Relaxed surfaces of CaCu3Al4O12 (Im-3)

Miller indices refer to the conventional cell with roughly a = 7.1 Å. A slab's termination, or an adsorbate's site, needn't be the most stable one. Unless it was free, the lattice is the bulk crystal's, which may come from another functional.

A (110) slab (8 Al, 2 Ca, 6 Cu and 24 O atoms, net moment 2 μB), relaxed in r2SCAN with the first 20 atoms held:
40
Lattice="6.1567 0 0 -2.0522 5.8045 0 0 0 24.4076" pbc="T T F"
O 1.686 0.376 6.228
O 4.312 4.09 6.228
O 4.024 1.508 6.529
Cu -1.925 5.715 7.042
Ca 2.157 2.828 7.152
Al 3.146 0.103 7.285
Al 5.056 2.804 7.285
O 0.171 4.233 7.752
O 0.172 1.612 7.864
O 2.642 5.105 7.864
O 2.589 0.981 8.749
O 4.042 3.037 8.749
O 1.508 3.287 9.585
Al 1.026 1.451 9.66
Cu 4.104 1.451 9.66
Cu 0 4.353 9.66
Al 3.078 4.353 9.66
O -1.508 5.42 9.734
O -0.544 1.92 10.621
O 2.113 5.678 10.621
O 1.989 1.279 11.295
O 3.561 3.502 11.295
O -0.096 4.421 11.525
Ca 6.147 0.007 12.145
Cu 2.036 2.914 12.121
Al 3.068 0.019 12.177
Al 5.109 2.906 12.177
O 4.209 1.377 12.857
O 0.536 2.328 13.017
O 2.088 4.523 13.017
O 1.976 0.181 13.815
O 4.593 3.881 13.815
Al 1.024 1.588 14.586
Al 2.949 4.31 14.586
Cu -0.043 4.384 14.715
O 5.694 0.327 14.793
Cu 4.18 1.398 14.759
O 2.662 2.471 14.987
O 0.003 2.78 15.577
O 1.484 4.875 15.577

A (110) slab (8 Al, 2 Ca, 6 Cu and 24 O atoms, net moment 2 μB), relaxed in r2SCAN with the first 20 atoms held:
40
Lattice="6.1567 0 0 -2.0522 5.8045 0 0 0 24.4076" pbc="T T F"
O 0.002 2.778 6.315
O 1.486 4.876 6.315
O 2.658 2.474 6.911
O 5.69 0.33 7.119
Cu 4.172 1.403 7.157
Cu -0.039 4.381 7.18
Al 1.021 1.582 7.303
Al 2.954 4.314 7.303
O 1.978 0.175 8.086
O 4.599 3.882 8.086
O 0.535 2.317 8.872
O 2.098 4.528 8.872
O 4.165 1.408 9.068
Ca 0 0 9.734
Al 3.078 0 9.734
Al -1.026 2.902 9.734
Cu 2.052 2.902 9.734
O -0.061 4.397 10.401
O 1.991 1.281 10.621
O 3.56 3.5 10.621
O -0.518 1.908 11.289
O 2.133 5.657 11.289
Cu 4.106 1.45 12.16
Cu -0.012 4.362 12.249
O -1.514 5.424 12.205
Al 1.03 1.446 12.259
Al 3.084 4.352 12.259
O 1.499 3.294 12.375
O 2.618 0.967 13.124
O 4.066 3.014 13.124
O 0.204 1.6 14.043
O 2.664 5.079 14.043
O 0.182 4.225 14.149
Al 3.199 0.114 14.6
Al 5.063 2.751 14.6
Ca 2.197 2.8 14.798
Cu -1.884 5.686 14.853
O 4.039 1.497 15.376
O 1.734 0.344 15.642
O 4.359 4.055 15.642

A (110) slab with O added as an adsorbate (8 Al, 2 Ca, 6 Cu and 25 O atoms, net moment 0.8 μB), relaxed in r2SCAN with the first 20 atoms held:
41
Lattice="6.1567 0 0 -2.0522 5.8045 0 0 0 24.4076" pbc="T T F"
O 0.002 2.778 6.315
O 1.486 4.876 6.315
O 2.658 2.474 6.911
O 5.69 0.33 7.119
Cu 4.172 1.403 7.157
Cu -0.039 4.381 7.18
Al 1.021 1.582 7.303
Al 2.954 4.314 7.303
O 1.978 0.175 8.086
O 4.599 3.882 8.086
O 0.535 2.317 8.872
O 2.098 4.528 8.872
O 4.165 1.408 9.068
Ca 0 0 9.734
Al 3.078 0 9.734
Al -1.026 2.902 9.734
Cu 2.052 2.902 9.734
O -0.061 4.397 10.401
O 1.991 1.281 10.621
O 3.56 3.5 10.621
O 2.1 5.673 11.332
O -0.542 1.92 11.364
Al 1.059 1.445 12.172
Cu 4.079 1.457 12.231
Cu -0.012 4.347 12.236
Al 3.08 4.366 12.249
O -1.522 5.445 12.217
O 1.495 3.272 12.361
O 2.522 1.033 13.22
O 4.017 3.017 13.209
O 2.588 5.184 14.029
O 0.094 4.291 14.12
O 0.048 1.693 14.539
Al 0.982 5.779 14.534
Al 5.077 3.039 14.647
Ca 2.115 2.939 14.733
Cu 4.081 5.715 15.108
O 3.665 1.273 15.716
O 4.076 3.98 15.735
O 1.795 0.101 15.992
O 2.432 1.299 16.5

A (110) slab with O added as an adsorbate (8 Al, 2 Ca, 6 Cu and 25 O atoms, net moment 2 μB), relaxed in r2SCAN with the first 20 atoms held:
41
Lattice="6.1567 0 0 -2.0522 5.8045 0 0 0 24.4076" pbc="T T F"
O 1.686 0.376 6.228
O 4.312 4.09 6.228
O 4.024 1.508 6.529
Cu -1.925 5.715 7.042
Ca 2.157 2.828 7.152
Al 3.146 0.103 7.285
Al 5.056 2.804 7.285
O 0.171 4.233 7.752
O 0.172 1.612 7.864
O 2.642 5.105 7.864
O 2.589 0.981 8.749
O 4.042 3.037 8.749
O 1.508 3.287 9.585
Al 1.026 1.451 9.66
Cu 4.104 1.451 9.66
Cu 0 4.353 9.66
Al 3.078 4.353 9.66
O -1.508 5.42 9.734
O -0.544 1.92 10.621
O 2.113 5.678 10.621
O 1.987 1.278 11.302
O 3.548 3.518 11.305
O -0.087 4.422 11.527
Ca 6.146 0.008 12.131
Cu 2.025 2.908 12.136
Al 3.074 0.024 12.175
Al 5.108 2.899 12.165
O 4.206 1.403 12.852
O 0.529 2.298 13.013
O 2.051 4.513 13.07
O 4.627 3.874 13.765
O 2.024 0.165 13.885
Al 3.033 4.254 14.544
Al 0.998 1.557 14.585
O 5.669 0.252 14.729
Cu 4.071 1.255 14.722
Cu -0.041 4.338 14.746
O 2.611 2.495 14.944
O -0.04 2.727 15.566
O 1.513 4.801 15.787
O 3.573 0.287 16.233

A (110) slab with O2H added as an adsorbate (8 Al, 2 Ca, 6 Cu, 1 H and 26 O atoms, net moment 1.1 μB), relaxed in r2SCAN with the first 20 atoms held:
43
Lattice="6.1567 0 0 -2.0522 5.8045 0 0 0 24.4076" pbc="T T F"
O 0.002 2.778 6.315
O 1.486 4.876 6.315
O 2.658 2.474 6.911
O 5.69 0.33 7.119
Cu 4.172 1.403 7.157
Cu -0.039 4.381 7.18
Al 1.021 1.582 7.303
Al 2.954 4.314 7.303
O 1.978 0.175 8.086
O 4.599 3.882 8.086
O 0.535 2.317 8.872
O 2.098 4.528 8.872
O 4.165 1.408 9.068
Ca 0 0 9.734
Al 3.078 0 9.734
Al -1.026 2.902 9.734
Cu 2.052 2.902 9.734
O -0.061 4.397 10.401
O 1.991 1.281 10.621
O 3.56 3.5 10.621
O -0.536 1.914 11.294
O 2.121 5.672 11.294
Cu 4.092 1.459 12.181
Cu 0.015 4.344 12.248
O -1.511 5.422 12.211
Al 1.008 1.444 12.258
O 1.517 3.281 12.327
Al 3.078 4.374 12.257
O 2.596 1.006 13.159
O 4.02 3.021 13.156
O 0.113 1.629 14.044
O 2.607 5.155 14.045
O 0.151 4.247 14.133
Al 3.04 0.035 14.586
Al 5.083 2.926 14.578
Ca 2.113 2.861 14.693
Cu -1.951 5.734 14.9
O 4.053 1.489 15.475
O 1.677 0.489 15.678
O 4.208 4.061 15.675
H 3.871 1.62 16.41
O 1.217 3.73 17.115
O 0.221 3.517 17.761

A (110) slab with O2H added as an adsorbate (8 Al, 2 Ca, 6 Cu, 1 H and 26 O atoms, net moment 0.9 μB), relaxed in r2SCAN with the first 20 atoms held:
43
Lattice="6.1567 0 0 -2.0522 5.8045 0 0 0 24.4076" pbc="T T F"
O 0.002 2.778 6.315
O 1.486 4.876 6.315
O 2.658 2.474 6.911
O 5.69 0.33 7.119
Cu 4.172 1.403 7.157
Cu -0.039 4.381 7.18
Al 1.021 1.582 7.303
Al 2.954 4.314 7.303
O 1.978 0.175 8.086
O 4.599 3.882 8.086
O 0.535 2.317 8.872
O 2.098 4.528 8.872
O 4.165 1.408 9.068
Ca 0 0 9.734
Al 3.078 0 9.734
Al -1.026 2.902 9.734
Cu 2.052 2.902 9.734
O -0.061 4.397 10.401
O 1.991 1.281 10.621
O 3.56 3.5 10.621
O -0.532 1.909 11.292
O 2.124 5.671 11.284
Cu 4.095 1.461 12.17
Al 3.088 4.357 12.231
O -1.512 5.43 12.206
Al 1.013 1.454 12.256
Cu 0.006 4.357 12.28
O 1.507 3.289 12.356
O 2.581 0.995 13.134
O 4.067 3.032 13.126
O 2.635 5.118 13.968
O 0.182 1.613 14.072
O 0.137 4.297 14.217
Al 3.163 0.112 14.555
Al 5.031 2.799 14.629
Ca 2.168 2.895 14.74
Cu -2.005 5.691 14.868
O 3.997 1.479 15.355
O 4.121 4.032 15.668
O 1.586 0.505 15.775
O -0.035 5.489 16.921
H 4.536 4.579 17.069
O -1.135 5.227 17.696
